Relaxed structures from a DFT study of Ti(cyclo[CCHCHCHCH])Cl3 adsorbed on Si/Ti-terminated Ti5Si3(0001)

They can include metastable forms and reference structures, such as a clean host or a free molecule. Learned potentials proposed many of the starting structures, and made any amorphous part.

A slab (C5Cl3H4Si36Ti55, net moment 2.9 μB), relaxed in rev-vdW-DF2 with the first 48 atoms held:
103
Lattice="12.894 0 0 -6.447 11.1665 0 0 0 25" pbc="T T F"
Si 6.447 0.807 6
Si 2.525 1.458 6
Si 10.369 1.458 6
Ti 0 1.858 6
Ti 4.838 2.793 6
Ti 8.056 2.793 6
Si 0 4.529 6
Si 3.922 5.18 6
Si 8.972 5.18 6
Ti 6.447 5.58 6
Ti -1.609 6.515 6
Ti 1.609 6.515 6
Si 6.447 8.251 6
Si -2.525 8.902 6
Si 2.525 8.902 6
Ti 0 9.303 6
Ti -4.838 10.237 6
Ti 4.838 10.237 6
Ti 4.298 0 7.276
Ti 8.596 0 7.276
Ti -2.149 3.722 7.276
Ti 2.149 3.722 7.276
Ti -4.298 7.444 7.276
Ti 4.298 7.444 7.276
Ti 1.609 0.929 8.552
Ti 11.285 0.929 8.552
Ti 6.447 1.864 8.552
Si 3.922 2.264 8.552
Si 8.972 2.264 8.552
Si 0 2.915 8.552
Ti 4.838 4.651 8.552
Ti 8.056 4.651 8.552
Ti 0 5.586 8.552
Si -2.525 5.987 8.552
Si 2.525 5.987 8.552
Si 6.447 6.637 8.552
Ti -1.609 8.373 8.552
Ti 1.609 8.373 8.552
Ti 6.447 9.308 8.552
Si -3.922 9.709 8.552
Si 3.922 9.709 8.552
Si 0 10.36 8.552
Ti 4.298 0 9.829
Ti 8.596 0 9.829
Ti -2.149 3.722 9.829
Ti 2.149 3.722 9.829
Ti -4.298 7.444 9.829
Ti 4.298 7.444 9.829
Si 2.516 1.457 11.035
Ti -0.032 1.794 11.024
Ti 7.992 2.815 11.026
Ti 1.592 6.533 11.031
Ti 0.001 9.272 11.028
Ti -4.873 10.24 11.046
Si 6.432 0.754 11.129
Ti 4.837 2.798 11.085
Si 3.883 5.204 11.124
Ti 6.434 5.555 11.097
Ti -1.536 6.538 11.093
Si 6.428 8.227 11.074
Si 2.556 8.922 11.089
Ti 4.863 10.266 11.089
Si 10.306 1.479 11.172
Si 0.026 4.477 11.173
Si 8.996 5.203 11.156
Si -2.559 8.929 11.178
Ti 4.201 0.089 12.52
Ti 2.199 3.623 12.513
Ti -2.131 3.721 12.451
Ti 4.304 7.488 12.546
Ti 8.505 7.465 12.503
Ti 2.145 11.13 12.53
Ti 1.526 0.876 13.401
Ti 6.428 1.95 13.446
Si -2.555 5.985 13.426
Ti 1.42 8.283 13.379
Si 8.921 2.29 13.485
Si 0.012 2.875 13.497
Ti 4.878 4.619 13.475
Si 2.558 5.936 13.513
Ti 6.425 9.338 13.451
Si -0.06 10.45 13.491
Si -3.957 9.717 13.625
Ti 8.088 4.685 13.71
Ti 0.005 5.585 13.731
Si 6.422 6.615 13.717
Ti -1.609 8.409 13.71
Si 3.92 9.734 13.7
Ti 11.197 1.012 13.752
Si 3.947 2.286 13.792
Ti -2.015 3.957 15.129
C -1.565 6.619 15.09
C -0.264 7.345 15.151
H 0.743 6.845 15.262
C -2.506 7.512 15.721
H -3.566 7.299 15.835
C -0.485 8.607 15.806
Cl 0.142 4.332 16.049
Cl 10.9 1.658 16.062
Cl 8.709 4.514 16.068
C -1.867 8.713 16.105
H 0.295 9.285 16.145
H -2.348 9.569 16.574

A slab (C5Cl3H4Si36Ti55, net moment 1 μB), relaxed in rev-vdW-DF2 with the first 48 atoms held:
103
Lattice="12.894 0 0 -6.447 11.1665 0 0 0 25" pbc="T T F"
Si 6.447 0.807 6
Si 2.525 1.458 6
Si 10.369 1.458 6
Ti 0 1.858 6
Ti 4.838 2.793 6
Ti 8.056 2.793 6
Si 0 4.529 6
Si 3.922 5.18 6
Si 8.972 5.18 6
Ti 6.447 5.58 6
Ti -1.609 6.515 6
Ti 1.609 6.515 6
Si 6.447 8.251 6
Si -2.525 8.902 6
Si 2.525 8.902 6
Ti 0 9.303 6
Ti -4.838 10.237 6
Ti 4.838 10.237 6
Ti 4.298 0 7.276
Ti 8.596 0 7.276
Ti -2.149 3.722 7.276
Ti 2.149 3.722 7.276
Ti -4.298 7.444 7.276
Ti 4.298 7.444 7.276
Ti 1.609 0.929 8.552
Ti 11.285 0.929 8.552
Ti 6.447 1.864 8.552
Si 3.922 2.264 8.552
Si 8.972 2.264 8.552
Si 0 2.915 8.552
Ti 4.838 4.651 8.552
Ti 8.056 4.651 8.552
Ti 0 5.586 8.552
Si -2.525 5.987 8.552
Si 2.525 5.987 8.552
Si 6.447 6.637 8.552
Ti -1.609 8.373 8.552
Ti 1.609 8.373 8.552
Ti 6.447 9.308 8.552
Si -3.922 9.709 8.552
Si 3.922 9.709 8.552
Si 0 10.36 8.552
Ti 4.298 0 9.829
Ti 8.596 0 9.829
Ti -2.149 3.722 9.829
Ti 2.149 3.722 9.829
Ti -4.298 7.444 9.829
Ti 4.298 7.444 9.829
Si 2.539 1.468 11.049
Ti -0.004 1.809 11.037
Ti -1.593 6.522 11.033
Ti 1.528 6.562 10.993
Si 6.445 8.233 11.049
Ti 0.002 9.286 11.034
Ti 4.878 10.265 11.036
Si 6.446 0.761 11.135
Si 10.348 1.47 11.056
Ti 4.866 2.815 11.107
Ti 8.036 2.804 11.067
Si 9.011 5.203 11.135
Ti 6.442 5.545 11.107
Ti -4.864 10.253 11.054
Si -0.009 4.489 11.172
Si 3.871 5.209 11.216
Si -2.557 8.921 11.204
Si 2.555 8.93 11.172
Ti 8.645 0.046 12.526
Ti 4.227 0.095 12.523
Ti 2.151 3.628 12.507
Ti 10.729 3.655 12.525
Ti 4.38 7.49 12.507
Ti 8.478 7.459 12.522
Si 2.445 6.033 13.276
Ti 1.594 0.91 13.442
Ti 11.271 0.938 13.44
Si -2.636 5.948 13.407
Ti 6.456 9.332 13.441
Si -0.023 10.472 13.414
Ti 6.439 1.965 13.457
Ti 7.962 4.607 13.455
Si -0.01 2.854 13.592
Si -3.914 9.705 13.612
Si 3.972 9.748 13.591
Si 8.93 2.288 13.731
Ti -0.044 5.543 13.722
Ti -1.492 8.303 13.715
Ti 1.625 8.433 13.722
Si 3.95 2.308 13.753
Si 6.423 6.593 13.751
Ti 4.646 4.763 13.866
C 0.053 7.412 15.356
Ti 2.025 6.28 15.64
C -1.289 6.856 15.558
C -0.155 8.848 15.573
H -1.496 5.809 15.79
H 0.638 9.559 15.812
C -2.216 7.891 15.915
C -1.52 9.112 15.924
Cl 0.607 4.492 16.085
Cl 2.85 8.41 16.079
Cl 4.082 5.097 16.221
H -3.26 7.737 16.174
H -1.923 10.086 16.191

A slab (C5Cl3H4Si36Ti55, net moment 3.1 μB), relaxed in rev-vdW-DF2 with the first 48 atoms held:
103
Lattice="12.894 0 0 -6.447 11.1665 0 0 0 25" pbc="T T F"
Si 6.447 0.807 6
Si 2.525 1.458 6
Si 10.369 1.458 6
Ti 0 1.858 6
Ti 4.838 2.793 6
Ti 8.056 2.793 6
Si 0 4.529 6
Si 3.922 5.18 6
Si 8.972 5.18 6
Ti 6.447 5.58 6
Ti -1.609 6.515 6
Ti 1.609 6.515 6
Si 6.447 8.251 6
Si -2.525 8.902 6
Si 2.525 8.902 6
Ti 0 9.303 6
Ti -4.838 10.237 6
Ti 4.838 10.237 6
Ti 4.298 0 7.276
Ti 8.596 0 7.276
Ti -2.149 3.722 7.276
Ti 2.149 3.722 7.276
Ti -4.298 7.444 7.276
Ti 4.298 7.444 7.276
Ti 1.609 0.929 8.552
Ti 11.285 0.929 8.552
Ti 6.447 1.864 8.552
Si 3.922 2.264 8.552
Si 8.972 2.264 8.552
Si 0 2.915 8.552
Ti 4.838 4.651 8.552
Ti 8.056 4.651 8.552
Ti 0 5.586 8.552
Si -2.525 5.987 8.552
Si 2.525 5.987 8.552
Si 6.447 6.637 8.552
Ti -1.609 8.373 8.552
Ti 1.609 8.373 8.552
Ti 6.447 9.308 8.552
Si -3.922 9.709 8.552
Si 3.922 9.709 8.552
Si 0 10.36 8.552
Ti 4.298 0 9.829
Ti 8.596 0 9.829
Ti -2.149 3.722 9.829
Ti 2.149 3.722 9.829
Ti -4.298 7.444 9.829
Ti 4.298 7.444 9.829
Ti -4.878 10.259 11.026
Si 6.444 0.798 11.069
Si 2.548 1.469 11.098
Ti 4.852 2.824 11.084
Ti 8.025 2.824 11.053
Si -0.004 4.524 11.117
Si 3.878 5.208 11.097
Si 9.004 5.202 11.089
Ti 6.441 5.547 11.084
Ti -1.589 6.556 11.062
Ti 1.579 6.554 11.068
Si 6.444 8.22 11.071
Si -2.58 8.943 11.139
Si 2.566 8.936 11.12
Ti -0.006 9.284 11.085
Ti 4.874 10.255 11.051
Si 10.339 1.467 11.181
Ti -0.003 1.816 11.176
Ti 8.538 0.029 12.532
Ti 4.348 0.06 12.534
Ti 2.144 3.707 12.502
Ti 10.741 3.717 12.505
Ti 4.323 7.44 12.529
Ti 8.545 7.413 12.518
Ti 6.437 9.336 13.428
Ti 1.614 0.93 13.496
Ti 6.428 1.877 13.46
Ti 4.816 4.674 13.472
Ti 8.054 4.678 13.463
Ti -1.574 8.358 13.473
Ti 1.591 8.376 13.475
Si -3.84 9.673 13.455
Si 8.906 2.317 13.617
Ti -0.012 5.539 13.611
Si -2.523 6.009 13.607
Si 2.504 6.006 13.611
Si 3.88 9.713 13.559
Si 3.936 2.306 13.697
Si 6.432 6.612 13.71
Si -0.006 10.329 13.718
Ti 11.213 0.973 13.772
Si 0.005 2.947 13.79
Cl -6.204 10.994 15.184
C -0.039 4.311 15.454
H 2.135 4.103 15.999
H -2.221 4.22 15.977
Cl 10.585 1.315 16.181
Ti -0.092 2.159 16.33
C 1.1 4.146 16.336
C -1.189 4.211 16.322
C -0.767 4.008 17.655
C 0.653 3.99 17.663
Cl 1.101 1.017 17.916
H 1.282 3.817 18.532
H -1.413 3.862 18.518

A slab (C5Cl3H4Si36Ti55, net moment 3 μB), relaxed in rev-vdW-DF2 with the first 48 atoms held:
103
Lattice="12.894 0 0 -6.447 11.1665 0 0 0 25" pbc="T T F"
Si 6.447 0.807 6
Si 2.525 1.458 6
Si 10.369 1.458 6
Ti 0 1.858 6
Ti 4.838 2.793 6
Ti 8.056 2.793 6
Si 0 4.529 6
Si 3.922 5.18 6
Si 8.972 5.18 6
Ti 6.447 5.58 6
Ti -1.609 6.515 6
Ti 1.609 6.515 6
Si 6.447 8.251 6
Si -2.525 8.902 6
Si 2.525 8.902 6
Ti 0 9.303 6
Ti -4.838 10.237 6
Ti 4.838 10.237 6
Ti 4.298 0 7.276
Ti 8.596 0 7.276
Ti -2.149 3.722 7.276
Ti 2.149 3.722 7.276
Ti -4.298 7.444 7.276
Ti 4.298 7.444 7.276
Ti 1.609 0.929 8.552
Ti 11.285 0.929 8.552
Ti 6.447 1.864 8.552
Si 3.922 2.264 8.552
Si 8.972 2.264 8.552
Si 0 2.915 8.552
Ti 4.838 4.651 8.552
Ti 8.056 4.651 8.552
Ti 0 5.586 8.552
Si -2.525 5.987 8.552
Si 2.525 5.987 8.552
Si 6.447 6.637 8.552
Ti -1.609 8.373 8.552
Ti 1.609 8.373 8.552
Ti 6.447 9.308 8.552
Si -3.922 9.709 8.552
Si 3.922 9.709 8.552
Si 0 10.36 8.552
Ti 4.298 0 9.829
Ti 8.596 0 9.829
Ti -2.149 3.722 9.829
Ti 2.149 3.722 9.829
Ti -4.298 7.444 9.829
Ti 4.298 7.444 9.829
Ti 0.001 1.828 11.028
Ti 8.021 2.795 11.046
Si 8.963 5.179 11.036
Ti 6.415 5.515 11.024
Ti 1.544 6.537 11.026
Ti -4.854 10.255 11.031
Si 6.428 0.783 11.074
Si 2.556 1.478 11.089
Ti 4.864 2.822 11.089
Si -0.015 4.476 11.129
Ti -1.61 6.52 11.085
Si -2.563 8.926 11.124
Ti -0.013 9.277 11.097
Ti 4.911 10.26 11.092
Si 10.335 1.485 11.178
Si 3.859 5.201 11.172
Si 6.473 8.199 11.172
Si 2.549 8.925 11.156
Ti 4.304 0.043 12.546
Ti 8.505 0.021 12.503
Ti 2.145 3.686 12.53
Ti 10.648 3.81 12.52
Ti 8.646 7.346 12.512
Ti 4.316 7.443 12.451
Ti 1.42 0.839 13.379
Ti 7.972 4.598 13.401
Ti -0.019 5.671 13.446
Si 3.891 9.707 13.424
Ti 6.425 1.894 13.451
Si -0.06 3.005 13.492
Si 2.474 6.012 13.486
Si 6.459 6.597 13.496
Ti -1.568 8.341 13.474
Si -3.888 9.658 13.514
Si 8.938 2.273 13.626
Ti 11.285 0.963 13.71
Si 3.921 2.289 13.7
Ti 1.641 8.407 13.71
Ti 6.452 9.307 13.729
Si -0.025 10.337 13.717
Ti 4.75 4.734 13.753
Si -2.5 6.008 13.79
Ti 4.432 7.683 15.129
C 4.883 10.338 15.091
C 6.184 11.064 15.152
H -5.704 10.56 15.259
C 10.39 0.065 15.721
C -0.483 1.159 15.806
H 2.882 11.018 15.835
Cl 6.59 8.053 16.047
C 11.029 1.266 16.105
H 0.298 1.837 16.143
Cl 4.454 5.383 16.062
Cl 2.263 8.239 16.069
H 10.549 2.123 16.573
